Relaxed surfaces of KTl5In6Se12 (P4/nbm)

Miller indices refer to the conventional cell with roughly a = 8.1 Å, c = 20.6 Å. A slab's termination, or an adsorbate's site, needn't be the most stable one. Unless it was free, the lattice is the bulk crystal's, which may come from another functional.

A (100) slab (24 In, 4 K, 48 Se and 20 Tl atoms), relaxed in r2SCAN+rVV10:
96
Lattice="8.0558 0 0 0 20.6065 0 0 0 30.4401" pbc="T T F"
Se 1.458 1.714 7.802
Se 6.635 5.145 7.799
Se 1.438 8.587 7.8
Se 6.618 12.019 7.8
Se 1.421 15.461 7.799
Se 6.598 18.892 7.802
In 0 0 9.089
In 0.023 3.433 9.102
In 8.052 6.87 9.094
In 0 10.303 9.095
In 0.003 13.737 9.094
In 8.033 17.174 9.102
K 4.028 0 9.184
Tl 4.017 6.887 9.305
Tl 4.028 10.303 9.304
Tl 4.038 13.72 9.305
Tl 4.053 3.502 9.376
Tl 4.003 17.104 9.376
Se 6.649 1.727 10.523
Se 6.641 8.589 10.542
Se 1.415 12.017 10.542
Se 1.407 18.88 10.523
Se 1.412 5.168 10.555
Se 6.644 15.439 10.555
Se 2.651 1.736 11.833
Se 5.389 5.154 11.837
Se 2.662 8.588 11.819
Se 5.394 12.018 11.819
Se 2.667 15.452 11.837
Se 5.404 18.87 11.833
Tl 0.008 3.485 13.122
Tl 8.044 6.89 13.131
Tl 0 10.303 13.125
Tl 0.012 13.716 13.131
Tl 8.048 17.121 13.122
K 0 0 13.153
In 4.028 0 13.235
In 4.019 3.429 13.284
In 4.018 6.87 13.27
In 4.028 10.303 13.261
In 4.038 13.736 13.27
In 4.037 17.177 13.284
Se 5.439 1.709 14.632
Se 2.608 5.16 14.647
Se 5.437 8.589 14.638
Se 2.619 12.018 14.638
Se 5.447 15.446 14.647
Se 2.617 18.898 14.632
Se 1.411 1.709 15.809
Se 6.636 5.16 15.793
Se 1.409 8.589 15.803
Se 6.647 12.018 15.803
Se 1.419 15.446 15.793
Se 6.645 18.898 15.809
In 0 0 17.205
In 8.047 3.429 17.156
In 8.046 6.87 17.17
In 0 10.303 17.179
In 0.01 13.736 17.17
In 0.009 17.177 17.156
K 4.028 0 17.287
Tl 4.036 3.485 17.318
Tl 4.016 6.89 17.309
Tl 4.028 10.303 17.315
Tl 4.04 13.716 17.309
Tl 4.02 17.121 17.318
Se 6.679 1.736 18.607
Se 1.361 5.154 18.603
Se 6.69 8.588 18.621
Se 1.366 12.018 18.621
Se 6.694 15.452 18.603
Se 1.377 18.87 18.607
Se 2.621 1.727 19.917
Se 5.439 5.168 19.885
Se 2.613 8.589 19.898
Se 5.442 12.017 19.898
Se 2.616 15.439 19.885
Se 5.435 18.88 19.917
Tl 0.025 3.502 21.064
Tl 8.045 6.887 21.135
Tl 0 10.303 21.136
Tl 0.011 13.72 21.135
Tl 8.031 17.104 21.064
K 0 0 21.257
In 4.051 3.433 21.339
In 4.024 6.87 21.346
In 4.028 10.303 21.345
In 4.031 13.737 21.346
In 4.005 17.174 21.339
In 4.028 0 21.352
Se 5.486 1.714 22.639
Se 2.607 5.145 22.641
Se 5.465 8.587 22.641
Se 2.59 12.019 22.641
Se 5.449 15.461 22.641
Se 2.57 18.892 22.639

A (210) slab (36 In, 6 K, 72 Se and 30 Tl atoms), relaxed in r2SCAN+rVV10 with the first 54 atoms held:
144
Lattice="18.0134 0 0 0 20.6065 0 0 0 28.3184" pbc="T T F"
Se 7.278 5.154 12.082
Se 7.28 12.019 12.082
Se 7.28 18.888 12.082
Se 8.932 1.719 12.633
Se 8.933 8.588 12.633
Se 8.934 15.453 12.634
Se 16.837 1.719 13.184
Se 16.837 8.588 13.184
Se 16.837 15.453 13.186
K 1.801 0 13.259
In 10.808 0 13.259
Se 4.779 1.719 13.333
In 10.808 3.429 13.259
Tl 1.801 3.486 13.259
Tl 1.801 6.888 13.259
In 10.808 6.868 13.259
Se 4.779 8.588 13.333
Tl 1.801 10.303 13.259
In 10.808 10.303 13.259
Tl 1.801 13.719 13.259
In 10.808 13.739 13.259
Se 4.779 15.453 13.332
Tl 1.801 17.12 13.259
In 10.808 17.178 13.259
Se 12.684 1.719 13.884
Se 12.684 8.588 13.884
Se 12.682 15.453 13.883
Se 14.338 5.154 14.435
Se 14.337 12.019 14.435
Se 14.336 18.888 14.435
Se 4.227 5.154 14.987
Se 4.228 12.019 14.986
Se 4.228 18.888 14.985
K 7.205 0 15.06
In 16.212 0 15.06
In 16.212 3.429 15.06
Tl 7.205 3.486 15.06
Se 10.183 5.154 15.133
Tl 7.205 6.888 15.06
In 16.212 6.868 15.06
Tl 7.205 10.303 15.06
In 16.212 10.303 15.06
Se 10.183 12.019 15.134
Tl 7.205 13.719 15.06
In 16.212 13.739 15.06
Tl 7.205 17.12 15.06
In 16.212 17.178 15.06
Se 10.183 18.888 15.134
Se 0.073 5.154 15.685
Se 0.074 12.019 15.685
Se 0.075 18.888 15.685
Se 1.727 1.719 16.236
Se 1.727 8.588 16.236
Se 1.728 15.453 16.236
Se 0.611 18.891 7.75
Se 0.572 5.12 7.807
Se 0.609 12.001 7.767
K 3.462 0.028 8.063
Tl 3.456 6.93 8.247
Tl 3.381 10.346 8.217
Tl 3.478 13.751 8.237
Tl 3.348 3.537 8.3
Tl 3.405 17.134 8.305
Se 16.027 15.452 8.941
Se 15.981 1.702 8.969
Se 16.003 8.579 8.95
In 17.848 0.01 9.542
Se 5.9 1.729 9.526
Se 5.899 8.589 9.531
In 17.849 13.734 9.542
Se 5.905 15.457 9.544
In 17.772 3.433 9.637
In 17.838 6.87 9.566
In 17.805 10.308 9.573
In 17.83 17.189 9.562
Se 1.713 1.754 10.237
Se 1.743 8.602 10.219
Se 1.753 15.454 10.22
Se 3.557 5.171 10.836
Se 3.558 12.025 10.818
Se 3.559 18.873 10.835
Se 11.508 5.158 11.44
Se 11.515 12.021 11.436
Se 11.542 18.893 11.434
In 5.493 0.023 11.452
K 14.394 0.104 11.477
In 5.493 3.405 11.471
Se 17.262 5.2 11.51
In 5.509 6.898 11.471
Tl 14.493 7.037 11.534
In 5.488 10.285 11.467
Se 17.277 12.04 11.47
In 5.5 13.764 11.476
Tl 14.501 13.859 11.541
In 5.483 17.166 11.486
Se 17.268 18.901 11.45
Tl 14.324 10.421 11.631
Tl 14.351 3.598 11.661
Tl 14.366 17.209 11.668
Tl 12.654 3.397 16.651
Tl 12.696 10.186 16.687
Tl 12.669 17.008 16.657
In 3.524 3.441 16.832
Tl 12.519 6.747 16.778
In 3.506 6.842 16.842
Se 9.743 8.566 16.848
Tl 12.527 13.569 16.784
In 3.497 13.708 16.848
Se 9.758 15.406 16.808
In 3.514 17.202 16.848
K 12.627 20.502 16.841
Se 9.752 1.705 16.868
Se 15.478 1.714 16.884
Se 15.505 8.586 16.882
In 3.518 10.322 16.852
Se 15.512 15.449 16.879
In 3.513 20.583 16.867
Se 5.447 1.734 17.484
Se 5.449 8.582 17.501
Se 5.45 15.435 17.483
Se 7.254 5.152 18.098
Se 7.264 12.005 18.099
Se 7.293 18.852 18.081
In 9.215 10.299 18.746
In 9.248 17.173 18.682
In 9.19 3.417 18.756
Se 3.102 5.15 18.775
In 9.172 6.872 18.777
Se 3.107 12.017 18.788
In 9.182 13.737 18.752
Se 3.106 18.878 18.792
In 9.172 20.597 18.776
Se 11.039 18.904 19.349
Se 10.993 5.154 19.377
Se 11.017 12.028 19.368
Tl 5.602 3.472 20.014
Tl 5.658 17.07 20.019
Tl 5.528 6.855 20.081
Tl 5.625 10.26 20.102
Tl 5.551 13.676 20.072
K 5.545 20.579 20.255
Se 8.434 15.486 20.511
Se 8.396 1.716 20.568
Se 8.398 8.605 20.551

A (110) slab (24 In, 4 K, 48 Se and 20 Tl atoms), relaxed in r2SCAN+rVV10:
96
Lattice="11.3927 0 0 0 20.6065 0 0 0 26.9527" pbc="T T F"
K 0 0 8.033
Tl 11.38 6.895 8.198
Tl 0 10.303 8.198
Tl 0.013 13.712 8.198
Tl 11.347 3.512 8.27
Tl 0.045 17.095 8.27
Se 2.781 1.706 8.616
Se 2.772 8.585 8.642
Se 8.621 12.022 8.642
Se 8.612 18.901 8.616
Se 8.594 5.153 8.677
Se 2.799 15.454 8.677
In 3 0.009 10.581
Se 6.473 1.724 10.646
Se 10.401 1.754 10.619
In 2.972 3.396 10.585
Se 4.884 5.142 10.582
Se 0.95 5.159 10.617
In 2.987 6.888 10.606
In 8.399 6.855 10.627
Se 6.487 8.595 10.605
Se 10.43 8.591 10.615
In 2.99 10.278 10.607
In 8.402 10.328 10.607
Se 0.963 12.015 10.615
Se 4.906 12.012 10.605
In 8.405 13.718 10.606
In 2.994 13.751 10.627
Se 10.442 15.447 10.617
Se 6.509 15.464 10.582
In 8.421 17.21 10.585
Se 0.992 18.852 10.619
Se 4.92 18.883 10.646
In 8.393 20.598 10.581
In 8.379 3.459 10.66
In 3.013 17.147 10.66
Se 2.854 1.712 12.578
Se 8.497 5.181 12.638
Se 2.867 8.586 12.602
Se 8.526 12.021 12.602
Se 2.896 15.426 12.638
Se 8.538 18.895 12.578
K 0 0 13.406
Tl 5.649 3.478 13.414
Tl 5.691 6.884 13.428
Tl 5.696 10.303 13.426
Tl 5.702 13.722 13.428
Tl 5.744 17.128 13.414
K 5.696 0 13.547
Tl 11.345 3.478 13.539
Tl 11.387 6.884 13.525
Tl 0 10.303 13.527
Tl 0.005 13.722 13.525
Tl 0.048 17.128 13.539
Se 2.8 5.181 14.315
Se 8.592 15.426 14.315
Se 8.551 1.712 14.375
Se 8.563 8.586 14.351
Se 2.829 12.021 14.351
Se 2.842 18.895 14.375
Se 0.776 1.724 16.307
Se 4.705 1.754 16.334
In 2.683 3.459 16.293
Se 6.647 5.159 16.336
In 2.702 6.855 16.325
In 8.684 6.888 16.347
Se 0.79 8.595 16.348
Se 4.734 8.591 16.337
In 2.706 10.328 16.346
In 8.687 10.278 16.346
Se 6.659 12.015 16.337
Se 10.602 12.012 16.348
In 2.709 13.718 16.347
In 8.69 13.751 16.325
Se 4.746 15.447 16.336
In 8.71 17.147 16.293
Se 6.688 18.852 16.334
Se 10.616 18.883 16.307
In 8.696 0.009 16.371
In 8.668 3.396 16.368
Se 10.581 5.142 16.371
Se 0.812 15.464 16.371
In 2.724 17.21 16.368
In 2.696 20.598 16.371
Se 8.477 1.706 18.337
Se 2.898 5.153 18.275
Se 8.468 8.585 18.311
Se 2.925 12.022 18.311
Se 8.495 15.454 18.275
Se 2.916 18.901 18.337
Tl 5.651 3.512 18.682
Tl 5.742 17.095 18.682
Tl 5.683 6.895 18.755
Tl 5.696 10.303 18.754
Tl 5.709 13.712 18.755
K 5.696 0 18.92

A (201) slab (36 In, 6 K, 72 Se and 30 Tl atoms), relaxed in r2SCAN+rVV10 with the first 60 atoms held:
144
Lattice="8.0558 0 0 0 41.993 0 0 0 28.8454" pbc="T T F"
Tl 0 8.566 12.116
In 4.028 8.566 12.116
In 0 29.563 12.116
Tl 4.028 29.563 12.116
Se 5.426 17.26 12.391
Se 6.658 38.256 12.391
Se 2.631 3.245 12.5
Se 1.397 24.241 12.5
Tl 0 11.919 12.772
In 4.028 11.938 12.775
In 0 32.934 12.775
Tl 4.028 32.915 12.772
Se 2.63 20.633 13.05
Se 1.398 41.63 13.05
Se 5.426 6.614 13.159
Se 6.658 27.611 13.159
Tl 0 15.257 13.424
In 4.028 15.313 13.435
In 0 36.31 13.435
Tl 4.028 36.254 13.424
Se 6.659 3.008 13.71
Se 5.425 24.004 13.71
Se 2.63 9.982 13.817
Se 1.398 30.979 13.817
K 0 18.678 14.093
In 4.028 18.678 14.093
In 0 39.675 14.093
K 4.028 39.675 14.093
Se 1.398 6.378 14.368
Se 2.63 27.375 14.368
Se 5.425 13.352 14.475
Se 6.659 34.349 14.475
In 0 1.047 14.751
Tl 4.028 1.103 14.762
In 4.028 22.043 14.751
Tl 0 22.1 14.762
Se 6.658 9.746 15.027
Se 5.426 30.742 15.027
Se 2.63 16.723 15.135
Se 1.398 37.72 15.135
In 0 4.422 15.41
Tl 4.028 4.442 15.414
Tl 0 25.438 15.414
In 4.028 25.419 15.41
Se 1.397 13.116 15.686
Se 2.631 34.112 15.686
Se 5.426 20.097 15.795
Se 6.658 41.093 15.795
In 0 7.794 16.069
Tl 4.028 7.794 16.069
Tl 0 28.79 16.069
In 4.028 28.79 16.069
Se 6.658 16.487 16.344
Se 5.426 37.484 16.344
Se 1.397 2.472 16.453
Se 2.631 23.468 16.453
Tl 4.028 11.146 16.725
In 0 11.165 16.728
Tl 0 32.142 16.725
In 4.028 32.162 16.728
Se 1.327 14.725 7.803
Se 2.701 35.721 7.803
Se 6.573 18.152 8.387
Se 5.511 39.149 8.387
Tl 3.904 11.919 8.892
Tl 0.124 32.915 8.892
Se 2.574 0.441 9.124
Se 1.454 21.438 9.124
In 0.492 12.936 9.4
In 7.887 16.195 9.387
In 3.536 33.932 9.4
In 4.197 37.191 9.387
Tl 3.849 15.815 9.492
Tl 0.179 36.811 9.492
Se 5.45 3.802 9.784
Se 6.633 24.798 9.784
Se 1.348 10.669 9.85
Se 2.68 31.666 9.85
In 8.045 19.508 10.047
In 4.039 40.504 10.047
K 4.007 19.372 10.145
K 0.021 40.369 10.145
Se 2.627 7.185 10.438
Se 1.401 28.181 10.438
Se 6.588 14.176 10.522
Se 5.495 35.173 10.522
In 4.041 1.849 10.741
In 8.043 22.846 10.741
Tl 0.054 1.825 10.957
Tl 3.974 22.822 10.957
Se 5.468 10.523 11.119
Se 1.363 17.499 11.093
Se 6.616 31.519 11.119
Se 2.665 38.496 11.093
In 4.009 5.215 11.399
In 0.018 26.212 11.399
Tl 8.016 5.181 11.586
Tl 4.068 26.178 11.586
Se 2.651 13.885 11.693
Se 1.377 34.882 11.693
Se 6.624 20.895 11.792
Se 5.46 41.891 11.792
Se 1.392 19.865 17.048
Se 2.636 40.862 17.048
Se 6.692 5.838 17.161
Tl 4.021 14.511 17.196
Se 5.392 26.835 17.161
Tl 0.007 35.507 17.196
In 8.054 14.533 17.434
In 4.03 35.53 17.434
Se 5.427 2.252 17.719
Se 1.445 9.206 17.722
Se 6.656 23.248 17.719
Se 2.583 30.203 17.722
K 4.025 17.952 18.038
K 0.003 38.949 18.038
In 0 17.879 18.11
In 4.028 38.876 18.11
Se 2.576 5.547 18.334
Se 1.452 26.544 18.334
Se 6.672 12.561 18.407
Se 5.412 33.557 18.407
Tl 0.116 0.485 18.595
Tl 3.912 21.481 18.595
In 4.103 0.216 18.779
In 7.981 21.213 18.779
Se 5.393 9.061 18.993
Se 1.452 15.946 19.049
Se 6.691 30.057 18.993
Se 2.576 36.942 19.049
Tl 7.87 3.877 19.386
In 4.544 6.792 19.437
Tl 4.214 24.874 19.386
In 7.54 27.789 19.437
In 3.894 3.538 19.451
In 0.134 24.534 19.451
Se 6.593 19.264 19.74
Se 5.491 40.261 19.74
Tl 7.952 7.828 19.966
Tl 4.132 28.825 19.966
Se 2.61 1.563 20.44
Se 1.418 22.559 20.44
Se 5.389 5.006 21.039
Se 6.695 26.003 21.039
